Relaxed surfaces of Ni5Ga6 (P-3m1)

Miller indices refer to the conventional cell with roughly a = 4.0 Å, c = 9.8 Å. A slab's termination, or an adsorbate's site, needn't be the most stable one. Unless it was free, the lattice is the bulk crystal's, which may come from another functional.

A (01-13) slab (30 Ga and 25 Ni atoms), relaxed in r2SCAN:
55
Lattice="4.0431 0 0 -2.0216 14.4122 0 0 0 25.3923" pbc="T T F"
Ga 2.022 4.424 7.145
Ga 2.022 1.72 7.271
Ni 0 3.085 7.276
Ga 2.022 7.13 7.542
Ni 0 5.706 7.707
Ga 2.023 9.896 7.95
Ni 0.001 8.45 8.033
Ga 2.023 12.689 8.238
Ni 0.001 11.261 8.351
Ga 0.001 1.117 8.744
Ni 0.001 14.02 8.66
Ga 0 3.982 9.452
Ni 2.022 5.484 9.52
Ga 0 6.777 9.819
Ni 2.022 8.182 10.016
Ga 0 9.65 10.112
Ni 2.022 11.024 10.356
Ga 0 12.431 10.498
Ni 2.022 13.911 10.595
Ga 2.022 0.883 10.764
Ni 0.001 2.211 11.105
Ga 2.022 3.749 11.199
Ga 2.022 6.456 11.795
Ni -0.001 7.997 11.893
Ga 2.021 9.317 12.197
Ni 0 10.73 12.41
Ga 2.022 12.218 12.491
Ni 0 13.586 12.696
Ga 0 0.543 12.902
Ni 2.021 2.03 12.983
Ga 0 3.443 13.196
Ni 2.022 4.763 13.499
Ga 0 6.304 13.597
Ga 0 9.011 14.194
Ni 2.021 10.549 14.287
Ga 0 11.877 14.628
Ni 2.021 13.261 14.797
Ga 2.021 0.329 14.895
Ni 0 1.736 15.037
Ga 2.021 3.11 15.28
Ni 0 4.578 15.376
Ga 2.021 5.983 15.573
Ni 0 7.277 15.873
Ga 2.021 8.778 15.94
Ga 2.021 11.643 16.648
Ni -0.001 13.153 16.732
Ni 2.02 1.499 17.042
Ga -0.001 0.071 17.155
Ga -0.001 2.864 17.442
Ni 2.02 4.311 17.359
Ni 2.021 7.054 17.685
Ga -0.001 5.63 17.851
Ni 2.021 9.676 18.116
Ga -0.001 11.04 18.122
Ga 0 8.336 18.248

A (01-13) slab with Ga6Ni3 beyond the crystal's formula (60 Ga and 48 Ni atoms), relaxed in r2SCAN:
108
Lattice="8.0863 0 0 -2.0216 14.4122 0 0 0 25.3923" pbc="T T F"
Ga 2.026 4.416 7.205
Ga 6.054 4.417 7.213
Ga 2.083 1.701 7.298
Ga 5.999 1.705 7.302
Ni 4.04 3.083 7.308
Ga 2.006 7.144 7.535
Ga 6.078 7.139 7.534
Ni -0.001 5.723 7.73
Ni 4.04 5.743 7.716
Ni 4.04 8.429 8.043
Ga 2.023 9.899 7.968
Ga 6.061 9.893 7.953
Ni 0.001 8.463 8.054
Ga 2.02 12.702 8.251
Ga 6.062 12.665 8.257
Ni 0.005 11.259 8.36
Ni 4.035 11.258 8.356
Ga -0.001 1.132 8.688
Ni -0.016 14.022 8.664
Ni 4.056 14.027 8.665
Ga 4.041 1.126 8.856
Ga -0.004 3.895 9.255
Ga 4.045 3.99 9.481
Ni 2.006 5.47 9.508
Ni 6.077 5.475 9.519
Ga -0.001 6.773 9.841
Ga 4.042 6.761 9.835
Ni 2.02 8.173 10.024
Ni 6.063 8.174 9.996
Ga 4.035 9.647 10.116
Ga 0.005 9.652 10.129
Ni 6.061 11.013 10.332
Ni 2.022 11.026 10.397
Ga 0 12.427 10.502
Ga 4.041 12.427 10.5
Ni 6.062 13.904 10.573
Ni 2.021 13.89 10.652
Ga 2.019 0.875 10.771
Ga 6.065 0.878 10.772
Ni 0 2.231 11.016
Ni 4.041 2.216 11.156
Ga 2.004 3.75 11.18
Ga 6.081 3.756 11.186
Ga 2.019 6.447 11.79
Ga 6.066 6.459 11.799
Ni 0.008 7.998 11.902
Ni 4.035 7.995 11.892
Ga 2.023 9.313 12.234
Ga 6.065 9.307 12.175
Ni 0.011 10.722 12.427
Ni 4.034 10.719 12.425
Ga 2.022 12.198 12.537
Ga 6.065 12.215 12.463
Ni 0 13.586 12.696
Ni 4.043 13.586 12.696
Ga 4.043 0.546 12.93
Ga -0.001 0.562 12.855
Ni 2.01 2.038 12.966
Ni 6.073 2.042 12.967
Ga -0.001 3.447 13.159
Ga 4.043 3.453 13.217
Ni 2.013 4.763 13.49
Ni 6.073 4.765 13.5
Ga 0.003 6.313 13.602
Ga 4.041 6.301 13.593
Ga 0.018 9.01 14.212
Ga 4.026 9.005 14.206
Ni 6.067 10.544 14.236
Ni 2.022 10.529 14.377
Ga 0.003 11.885 14.622
Ga 4.043 11.882 14.62
Ni 6.065 13.282 14.741
Ni 2.024 13.268 14.819
Ga 2.021 0.333 14.891
Ga 6.067 0.333 14.892
Ni 0 1.734 14.996
Ni 4.047 1.748 15.061
Ga 2.017 3.108 15.263
Ga 6.073 3.113 15.276
Ni 0.001 4.587 15.368
Ni 4.045 4.586 15.396
Ga 2.023 5.987 15.551
Ga 6.066 6 15.558
Ni 0.015 7.29 15.884
Ni 4.03 7.285 15.873
Ga 6.063 8.77 15.911
Ga 2.025 8.865 16.137
Ga 6.067 11.634 16.536
Ga 2.022 11.628 16.705
Ni 4.031 13.145 16.727
Ni 0.016 13.151 16.728
Ni 2.017 1.501 17.032
Ni 6.073 1.502 17.036
Ga 0.001 0.058 17.142
Ga 4.046 0.095 17.135
Ni 2.021 4.297 17.338
Ni 6.068 4.331 17.35
Ga -0.001 2.861 17.425
Ga 4.047 2.867 17.44
Ni 2.023 7.037 17.662
Ni 6.068 7.017 17.676
Ga 0.016 5.617 17.857
Ga 4.03 5.621 17.858
Ni 6.068 9.677 18.084
Ga -0.062 11.059 18.094
Ga 4.109 11.055 18.09
Ga -0.004 8.344 18.187
Ga 4.054 8.343 18.18

A (01-13) slab with Ga8Ni3 beyond the crystal's formula (62 Ga and 48 Ni atoms), relaxed in r2SCAN:
110
Lattice="8.0863 0 0 -2.0216 14.4122 0 0 0 25.3923" pbc="T T F"
Ga -0.002 3.163 6.712
Ga 2.155 4.486 7.113
Ga 5.927 4.486 7.113
Ga 2.083 1.631 7.206
Ga 6 1.63 7.203
Ni 4.041 3.062 7.289
Ga 1.985 7.152 7.559
Ga 6.097 7.153 7.557
Ni -0.001 5.548 7.673
Ni 4.041 5.785 7.719
Ga 2.023 9.912 7.95
Ni 4.041 8.447 8.037
Ni -0.003 8.489 8.02
Ga 6.06 9.911 7.953
Ga 2.022 12.717 8.248
Ni 0.002 11.286 8.349
Ni 4.038 11.263 8.349
Ga 6.061 12.69 8.253
Ni -0.027 14.057 8.652
Ni 4.066 14.057 8.653
Ga -0.001 1.163 8.787
Ga 4.041 1.173 8.81
Ga -0.001 3.934 9.451
Ga 4.044 3.986 9.471
Ni 2.012 5.452 9.493
Ni 6.073 5.454 9.487
Ga -0.001 6.769 9.753
Ga 4.043 6.767 9.844
Ni 2.015 8.166 10.014
Ni 6.07 8.169 10.011
Ga 4.04 9.644 10.106
Ga 0.001 9.654 10.102
Ni 2.021 11.031 10.347
Ni 6.062 11.015 10.378
Ga -0.002 12.443 10.485
Ga 4.042 12.441 10.484
Ni 2.021 13.925 10.56
Ni 6.062 13.9 10.63
Ga 2.016 0.881 10.791
Ga 6.067 0.883 10.79
Ni 0 2.215 11.127
Ni 4.04 2.224 11.128
Ga 6.065 3.749 11.209
Ga 2.02 3.752 11.219
Ga 2.016 6.447 11.786
Ga 6.071 6.447 11.784
Ni 0.003 7.973 11.865
Ni 4.042 7.993 11.896
Ga 2.018 9.312 12.184
Ga 6.07 9.299 12.191
Ni -0.001 10.73 12.388
Ni 4.046 10.73 12.39
Ga 2.022 12.219 12.472
Ga 6.065 12.22 12.5
Ni 0 13.586 12.696
Ni 4.043 13.586 12.696
Ga 0 0.541 12.92
Ga 4.043 0.54 12.892
Ni 2.022 2.03 13.005
Ni 6.062 2.03 13.002
Ga 0.003 3.448 13.208
Ga 4.038 3.462 13.202
Ni 2.019 4.787 13.527
Ni 6.066 4.767 13.496
Ga 0.006 6.313 13.606
Ga 4.037 6.314 13.608
Ga 0.002 9.009 14.174
Ga 4.043 9.011 14.183
Ni 2.022 10.545 14.265
Ni 6.068 10.537 14.264
Ga 0.006 11.879 14.601
Ga 4.04 11.878 14.602
Ni 6.065 13.247 14.832
Ni 2.024 13.273 14.763
Ga 2.024 0.317 14.907
Ga 6.066 0.32 14.909
Ni 0 1.729 15.045
Ni 4.046 1.745 15.015
Ga 2.021 3.106 15.29
Ga 6.068 3.116 15.286
Ni 0.006 4.594 15.379
Ni 4.038 4.591 15.381
Ga 6.065 5.994 15.549
Ga 2.022 5.992 15.639
Ni 0.009 7.308 15.899
Ni 4.035 7.306 15.905
Ga 2.022 8.826 15.942
Ga 6.064 8.774 15.922
Ga 2.023 11.597 16.605
Ga 6.067 11.587 16.582
Ni 0.027 13.115 16.74
Ni 4.02 13.116 16.74
Ni 2.019 1.474 17.043
Ni 6.07 1.497 17.043
Ga 0 0.043 17.144
Ga 4.047 0.07 17.14
Ga -0.001 2.848 17.443
Ga 4.047 2.849 17.439
Ni 2.024 4.271 17.372
Ni 6.066 4.314 17.356
Ni 6.067 6.975 17.673
Ni 2.023 7.212 17.719
Ga 0.036 5.608 17.834
Ga 4.011 5.607 17.835
Ni 6.067 9.698 18.104
Ga -0.061 11.129 18.187
Ga 4.108 11.131 18.19
Ga -0.133 8.274 18.279
Ga 4.181 8.274 18.28
Ga 2.023 9.598 18.681

A (01-13) slab with Ga2 beyond the crystal's formula (62 Ga and 50 Ni atoms), relaxed in r2SCAN:
112
Lattice="4.0431 0 0 0 28.8244 0 0 0 26.5412" pbc="T T F"
Ga 0 8.042 7.072
Ga 2.022 28.111 7.67
Ga 0 10.964 7.765
Ga 0 13.706 7.766
Ga 2.022 25.411 7.828
Ni 0 26.772 7.82
Ni 2.022 12.368 7.866
Ga 2.022 1.991 8.065
Ga 0 16.429 8.127
Ni 0 0.562 8.229
Ni 2.022 15.012 8.312
Ni 0 3.322 8.538
Ga 2.022 4.785 8.467
Ga 0 19.187 8.536
Ni 2.022 17.743 8.628
Ni 0 6.186 8.777
Ga 0 21.976 8.806
Ni 2.022 20.548 8.933
Ga 2.022 7.556 9.083
Ni 2.022 23.304 9.226
Ni 0 8.966 9.314
Ga 0 24.815 9.301
Ga 2.022 10.465 9.376
Ni 2.022 0.348 10.045
Ga 2.022 13.295 10.045
Ga 0 27.677 9.993
Ni 0 14.804 10.124
Ga 0 1.648 10.329
Ga 2.022 16.087 10.429
Ni 2.022 3.051 10.527
Ga 0 4.521 10.606
Ni 0 17.496 10.614
Ga 2.022 18.955 10.707
Ni 0 20.33 10.933
Ni 2.022 5.826 10.951
Ga 0 7.287 11.067
Ga 2.022 21.73 11.077
Ni 0 23.201 11.158
Ni 2.022 8.864 11.291
Ga 2.022 24.585 11.325
Ga 0 10.241 11.411
Ni 2.022 11.556 11.728
Ni 0 25.913 11.655
Ga 2.022 27.449 11.741
Ga 0 13.098 11.814
Ga 2.022 1.316 12.314
Ni 0 2.855 12.409
Ga 0 15.785 12.411
Ni 2.022 17.32 12.499
Ga 2.022 4.134 12.754
Ga 0 18.638 12.795
Ni 0 5.561 12.929
Ga 2.022 7.073 13.016
Ni 2.022 20.045 13.006
Ga 0 21.528 13.074
Ni 0 8.482 13.271
Ni 2.022 22.894 13.271
Ga 2.022 9.891 13.525
Ga 0 24.261 13.467
Ni 2.022 25.744 13.535
Ni 0 11.403 13.612
Ga 0 27.15 13.746
Ga 2.022 12.83 13.787
Ni 2.022 28.469 14.042
Ga 0 1.179 14.131
Ni 0 14.11 14.132
Ga 2.022 15.648 14.227
Ga 0 3.866 14.727
Ni 2.022 5.408 14.814
Ga 2.022 18.34 14.801
Ni 0 19.875 14.886
Ga 0 6.723 15.13
Ga 2.022 21.203 15.216
Ni 2.022 8.101 15.251
Ni 0 22.588 15.384
Ga 0 9.677 15.474
Ga 2.022 24.059 15.464
Ni 2.022 11.139 15.59
Ni 0 25.458 15.608
Ga 2.022 26.834 15.834
Ga 0 12.443 15.935
Ni 0 28.293 15.927
Ni 2.022 13.913 16.014
Ga 2.022 0.878 16.113
Ga 0 15.316 16.212
Ni 0 2.16 16.418
Ga 2.022 3.669 16.496
Ni 2.022 16.616 16.496
Ga 0 18.111 16.548
Ga 2.022 6.499 17.165
Ni 0 7.998 17.227
Ga 0 20.974 17.24
Ni 2.022 22.485 17.315
Ga 2.022 9.408 17.459
Ni 2.022 25.241 17.608
Ga 0 23.812 17.736
Ni 0 10.778 17.765
Ni 2.022 28.046 17.913
Ni 0 13.642 18.004
Ga 0 26.602 18.005
Ga 2.022 12.18 18.074
Ni 2.022 1.953 18.229
Ni 0 16.402 18.312
Ga 0 0.536 18.414
Ga 2.022 14.973 18.476
Ni 2.022 4.596 18.675
Ni 0 19.017 18.721
Ga 2.022 20.377 18.713
Ga 0 3.258 18.775
Ga 0 6 18.776
Ga 2.022 17.677 18.872
Ga 0 8.922 19.469

A (01-13) slab with Ga6Ni3 beyond the crystal's formula (60 Ga and 48 Ni atoms), relaxed in r2SCAN:
108
Lattice="8.0863 0 0 -2.0216 14.4122 0 0 0 25.3923" pbc="T T F"
Ga 2.02 4.403 7.144
Ga 6.067 4.394 7.149
Ga 2.022 1.698 7.275
Ga 6.065 1.705 7.269
Ni 0.005 3.067 7.274
Ni 4.038 3.064 7.274
Ga 2.03 7.093 7.516
Ga 6.059 7.089 7.521
Ni 0 5.681 7.708
Ni 4.045 5.658 7.711
Ni 0.001 8.373 8.038
Ni 4.045 8.353 8.041
Ga 2.019 9.852 8.016
Ga 6.069 9.851 8.015
Ni 0 11.258 8.337
Ga 2.036 12.687 8.32
Ga 6.051 12.685 8.322
Ni 0 14.054 8.703
Ni 4.045 14.086 8.716
Ga -0.005 1.136 8.773
Ga 4.05 1.13 8.771
Ga -0.002 3.963 9.455
Ga 4.047 3.954 9.457
Ni 2.019 5.466 9.515
Ni 6.068 5.459 9.525
Ga 4.045 6.734 9.832
Ga -0.001 6.757 9.825
Ni 2.044 8.164 10.003
Ni 6.044 8.164 10.004
Ga 4.043 9.712 9.978
Ga 0.001 9.621 10.095
Ni 2.004 11.004 10.385
Ni 6.085 10.997 10.389
Ga 4.046 12.379 10.389
Ga -0.001 12.425 10.5
Ni 2.05 13.907 10.626
Ni 6.037 13.912 10.623
Ga 2.022 0.871 10.791
Ga 6.065 0.911 10.815
Ni 0.011 2.217 11.137
Ni 4.034 2.213 11.137
Ga 6.067 3.744 11.225
Ga 2.022 3.753 11.206
Ga 6.061 6.443 11.8
Ga 2.024 6.453 11.794
Ni -0.003 7.982 11.887
Ni 4.044 8.003 11.862
Ga 2.023 9.296 12.179
Ga 6.063 9.293 12.183
Ni -0.001 10.715 12.398
Ni 4.044 10.711 12.35
Ga 2.03 12.215 12.481
Ga 6.056 12.217 12.479
Ni 0 13.586 12.696
Ni 4.043 13.586 12.696
Ga -0.008 0.545 12.911
Ga 4.052 0.544 12.913
Ni 2.022 2.045 12.994
Ni 6.064 2.049 13.042
Ga -0.001 3.464 13.213
Ga 4.045 3.467 13.209
Ni 2.024 4.778 13.505
Ni 6.064 4.757 13.53
Ga -0.002 6.307 13.599
Ga 4.047 6.317 13.592
Ga 0 9.007 14.186
Ga 4.041 9.016 14.168
Ni 2.01 10.543 14.255
Ni 6.074 10.547 14.256
Ga 4.043 11.849 14.577
Ga -0.001 11.889 14.602
Ni 2.049 13.261 14.769
Ni 6.037 13.265 14.766
Ga 2.023 0.335 14.892
Ga 6.062 0.381 15.003
Ni 0.018 1.756 15.008
Ni 4.023 1.764 15.003
Ga 2.02 3.139 15.297
Ga 6.065 3.049 15.414
Ni -0.023 4.596 15.389
Ni 4.064 4.596 15.388
Ga 2.022 6.003 15.567
Ga 6.063 6.026 15.56
Ni 0.002 7.294 15.877
Ni 4.04 7.301 15.867
Ga 2.023 8.797 15.937
Ga 6.061 8.806 15.936
Ga 2.026 11.624 16.619
Ga 6.058 11.63 16.621
Ni 0 13.119 16.69
Ni 4.041 13.086 16.676
Ga 4.057 0.076 17.07
Ga 8.072 0.073 17.072
Ni 2.022 1.502 17.055
Ga 0.002 2.908 17.376
Ga 4.039 2.91 17.377
Ni 2.021 4.387 17.354
Ni 6.063 4.407 17.352
Ni 2.022 7.079 17.684
Ni 6.063 7.102 17.682
Ga -0.008 5.667 17.877
Ga 4.049 5.672 17.872
Ni 2.017 9.694 18.119
Ni 6.07 9.696 18.118
Ga 0 11.062 18.117
Ga 4.043 11.055 18.123
Ga 0.001 8.357 18.248
Ga 4.041 8.366 18.243

A (01-13) slab with Ga8Ni3 beyond the crystal's formula (62 Ga and 48 Ni atoms), relaxed in r2SCAN:
110
Lattice="8.0863 0 0 -2.0216 14.4122 0 0 0 25.3923" pbc="T T F"
Ga 5.931 4.339 7.143
Ga -0.01 5.802 7.074
Ga 2.138 4.342 7.15
Ga 1.976 1.7 7.262
Ga 6.099 1.695 7.269
Ni 4.037 2.956 7.257
Ni -0.009 3.245 7.273
Ga 2.172 7.185 7.595
Ga 5.899 7.187 7.584
Ni 4.036 5.656 7.735
Ni -0.007 8.268 7.97
Ni 4.037 8.603 8.045
Ga 1.969 9.919 7.953
Ga 6.109 9.917 7.951
Ga 2.023 12.71 8.25
Ga 6.056 12.715 8.232
Ni -0.005 11.335 8.347
Ni 4.041 11.28 8.366
Ni 4.057 14.047 8.665
Ni -0.023 14.071 8.664
Ga 4.038 1.113 8.764
Ga -0.003 1.181 8.779
Ga 4.044 3.928 9.45
Ga 0.004 3.985 9.508
Ni 2.037 5.446 9.507
Ni 6.056 5.438 9.483
Ga 0.001 6.7 9.816
Ga 4.045 6.795 9.808
Ni 1.994 8.148 10
Ni 6.092 8.139 10.002
Ga -0.006 9.621 10.026
Ga 4.046 9.656 10.14
Ni 2.002 11.01 10.341
Ni 6.08 11.04 10.334
Ga 4.037 12.44 10.492
Ga 0.001 12.45 10.488
Ni 2.017 13.922 10.59
Ni 6.062 13.923 10.615
Ga 2.02 0.896 10.787
Ga 6.061 0.889 10.78
Ni 4.04 2.215 11.145
Ni -0.001 2.199 11.151
Ga 2.026 3.743 11.225
Ga 6.059 3.745 11.217
Ga 2.024 6.454 11.799
Ga 6.064 6.45 11.78
Ni -0.003 7.997 11.879
Ni 4.05 7.979 11.9
Ga 2.021 9.305 12.174
Ga 6.068 9.318 12.156
Ni -0.001 10.732 12.367
Ni 4.047 10.734 12.398
Ga 2.022 12.222 12.462
Ga 6.065 12.221 12.478
Ni 0 13.586 12.696
Ni 4.043 13.586 12.696
Ga 0 0.538 12.93
Ga 4.043 0.539 12.914
Ni 2.023 2.029 13.025
Ni 6.061 2.026 12.994
Ga 4.04 3.443 13.236
Ga 0 3.455 13.219
Ni 2.024 4.763 13.514
Ni 6.058 4.781 13.492
Ga -0.003 6.306 13.593
Ga 4.044 6.31 13.612
Ga -0.004 9.017 14.167
Ga 4.049 9.015 14.175
Ni 6.067 10.545 14.247
Ni 2.022 10.561 14.241
Ga 0.002 11.864 14.605
Ga 4.047 11.872 14.612
Ni 2.024 13.249 14.777
Ni 6.069 13.25 14.802
Ga 2.02 0.31 14.905
Ga 6.071 0.32 14.9
Ni 0.02 1.75 15.051
Ni 4.028 1.721 15.058
Ga 6.062 3.104 15.252
Ga 2.028 3.139 15.367
Ni 0.028 4.613 15.392
Ni 4.015 4.621 15.39
Ga 6.063 5.965 15.584
Ga 2.02 6.061 15.576
Ni -0.016 7.315 15.885
Ni 4.052 7.322 15.909
Ga 2.018 8.775 15.885
Ga 6.064 8.832 15.942
Ga 2.025 11.579 16.613
Ga 6.07 11.647 16.629
Ni 0.023 13.102 16.728
Ni 4.029 13.125 16.727
Ni 2.026 1.425 17.046
Ni 6.067 1.48 17.026
Ga -0.002 0.051 17.143
Ga 4.052 0.046 17.16
Ni 6.071 4.157 17.347
Ga 0.053 2.841 17.439
Ga 3.999 2.843 17.442
Ni 2.029 4.493 17.423
Ni 6.072 7.104 17.657
Ga -0.15 5.576 17.797
Ga 4.208 5.573 17.808
Ni 2.031 9.515 18.12
Ni 6.071 9.804 18.136
Ga 0.046 11.06 18.13
Ga 4.009 11.065 18.123
Ga -0.117 8.418 18.242
Ga 4.177 8.421 18.249
Ga 2.032 6.958 18.319

A (01-13) slab with Ga2Ni beyond the crystal's formula (56 Ga and 46 Ni atoms), relaxed in r2SCAN:
102
Lattice="4.0431 0 0 0 28.8244 0 0 0 26.4235" pbc="T T F"
Ga 0 4.677 6.989
Ga 0 7.454 7.191
Ni 2.022 6.132 7.331
Ga 0 10.191 7.612
Ni 2.022 8.794 7.725
Ni 2.022 11.45 8.105
Ga 0 12.929 8.173
Ni 0 2.871 8.741
Ga 2.022 1.511 8.761
Ga 2.022 4.187 8.777
Ga 0 16.152 8.877
Ga 0 18.894 8.934
Ni 2.022 17.567 8.998
Ni 0 5.61 9.33
Ga 0 21.581 9.33
Ga 2.022 7.095 9.438
Ni 2.022 20.179 9.51
Ni 0 8.466 9.688
Ga 0 24.279 9.683
Ni 2.022 22.874 9.818
Ga 2.022 9.889 9.881
Ga 0 27.012 9.889
Ni 2.022 25.61 10.042
Ni 0 11.314 10.117
Ga 2.022 12.82 10.068
Ni 2.022 28.338 10.278
Ga 0 1.027 10.353
Ni 0 14.167 10.354
Ga 2.022 15.689 10.512
Ga 0 3.81 10.97
Ni 2.022 5.364 11.108
Ga 2.022 18.455 11.207
Ni 0 19.978 11.326
Ga 0 6.682 11.496
Ga 2.022 21.246 11.647
Ni 2.022 8.12 11.693
Ga 0 9.625 11.855
Ni 0 22.671 11.872
Ga 2.022 24.081 11.894
Ni 2.022 11.063 12.044
Ni 0 25.428 12.133
Ga 0 12.474 12.219
Ga 2.022 26.805 12.168
Ni 0 28.232 12.244
Ga 2.022 0.823 12.341
Ni 2.022 13.963 12.291
Ga 0 15.366 12.512
Ni 0 2.132 12.695
Ga 2.022 3.68 12.795
Ni 2.022 16.694 12.862
Ga 0 18.244 12.979
Ga 2.022 6.376 13.444
Ni 0 7.926 13.562
Ga 0 20.94 13.629
Ni 2.022 22.489 13.729
Ga 2.022 9.254 13.912
Ni 0 10.657 14.133
Ga 0 23.797 14.083
Ga 2.022 12.147 14.204
Ni 2.022 25.212 14.18
Ga 0 26.64 14.256
Ni 2.022 28.017 14.29
Ni 0 13.558 14.38
Ga 0 0.539 14.529
Ni 2.022 1.949 14.551
Ga 2.022 14.995 14.568
Ni 0 16.5 14.731
Ga 0 3.374 14.776
Ga 2.022 17.938 14.928
Ni 2.022 4.642 15.098
Ga 0 6.165 15.217
Ni 0 19.257 15.316
Ga 2.022 20.81 15.453
Ga 0 8.932 15.912
Ni 2.022 10.453 16.07
Ga 2.022 23.594 16.07
Ni 0 25.107 16.145
Ni 2.022 13.306 16.307
Ga 0 11.801 16.355
Ni 0 27.835 16.382
Ga 0 14.731 16.542
Ga 2.022 26.433 16.534
Ni 0 1.746 16.605
Ga 2.022 0.342 16.74
Ni 2.022 16.154 16.735
Ni 0 4.441 16.913
Ga 0 17.526 16.985
Ga 2.022 3.039 17.094
Ni 2.022 19.01 17.094
Ni 0 7.053 17.426
Ga 2.022 5.727 17.489
Ga 2.022 8.468 17.547
Ga 0 20.433 17.646
Ni 2.022 21.749 17.682
Ga 0 23.11 17.663
Ga 2.022 11.691 18.25
Ni 0 13.171 18.319
Ni 0 15.826 18.699
Ga 2.022 14.429 18.812
Ni 0 18.488 19.093
Ga 2.022 17.167 19.232
Ga 2.022 19.944 19.434

A (01-13) slab with Ga6Ni4 beyond the crystal's formula (54 Ga and 44 Ni atoms), relaxed in r2SCAN:
98
Lattice="4.0431 0 0 0 28.8244 0 0 0 25.5099" pbc="T T F"
Ga 2.022 4.907 7.029
Ga 2.022 7.671 7.152
Ni 0 6.318 7.283
Ni 0 8.925 7.701
Ga 2.022 10.411 7.739
Ga 0 1.714 8.281
Ni 2.022 0.385 8.394
Ga 0 27.842 8.398
Ga 2.022 13.629 8.465
Ga 2.022 16.356 8.477
Ni 0 15.036 8.574
Ni 2.022 3.006 8.771
Ga 0 4.429 8.759
Ga 2.022 19.032 8.866
Ni 0 17.636 9.055
Ga 2.022 21.735 9.226
Ni 2.022 5.824 9.354
Ga 0 7.289 9.436
Ni 0 20.326 9.354
Ga 2.022 24.46 9.431
Ni 2.022 8.762 9.643
Ga 0 10.301 9.634
Ni 0 23.06 9.576
Ni 0 25.784 9.829
Ni 2.022 11.657 9.925
Ga 2.022 27.292 9.908
Ga 0 13.159 10.083
Ga 2.022 1.298 10.571
Ni 0 2.815 10.609
Ga 0 15.922 10.778
Ni 2.022 17.43 10.868
Ga 2.022 4.072 11.005
Ni 0 5.515 11.208
Ga 0 18.7 11.189
Ga 2.022 7.089 11.407
Ni 2.022 20.121 11.407
Ga 0 21.532 11.426
Ni 0 8.556 11.536
Ni 2.022 22.868 11.706
Ga 0 24.247 11.702
Ga 2.022 9.936 11.767
Ni 0 11.426 11.842
Ni 2.022 25.678 11.801
Ga 0 27.102 11.886
Ga 2.022 12.821 12.104
Ni 2.022 28.399 12.247
Ga 0 1.128 12.338
Ni 0 14.158 12.437
Ga 2.022 15.709 12.543
Ga 0 3.808 12.966
Ni 2.022 5.358 13.072
Ga 2.022 18.388 13.172
Ni 0 19.941 13.263
Ga 0 6.696 13.406
Ga 2.022 21.239 13.624
Ni 2.022 8.09 13.668
Ga 0 9.58 13.743
Ni 0 22.663 13.709
Ga 2.022 24.094 13.808
Ni 0 25.473 13.804
Ni 2.022 10.96 13.974
Ga 0 12.427 14.103
Ga 2.022 26.809 14.084
Ni 0 28.219 14.103
Ga 2.022 0.816 14.321
Ni 2.022 14.001 14.302
Ga 0 15.444 14.505
Ni 0 2.086 14.642
Ga 2.022 3.595 14.732
Ni 2.022 16.701 14.901
Ga 0 18.218 14.939
Ga 2.022 6.357 15.427
Ni 0 7.86 15.584
Ga 0 21.048 15.602
Ni 2.022 22.556 15.681
Ga 2.022 9.215 15.876
Ni 0 10.755 15.867
Ni 2.022 25.281 15.934
Ga 2.022 12.228 16.074
Ga 0 23.881 16.079
Ni 0 13.692 16.156
Ni 2.022 28.014 16.156
Ga 0 26.605 16.284
Ni 2.022 1.881 16.455
Ga 0 0.484 16.644
Ni 0 16.51 16.739
Ga 2.022 15.087 16.751
Ni 2.022 4.48 16.936
Ga 0 3.16 17.033
Ga 0 5.887 17.045
Ni 0 19.132 17.116
Ga 2.022 20.499 17.112
Ga 2.022 17.802 17.229
Ga 0 9.106 17.771
Ni 2.022 10.592 17.809
Ni 2.022 13.199 18.227
Ga 0 11.845 18.358
Ga 0 14.609 18.481
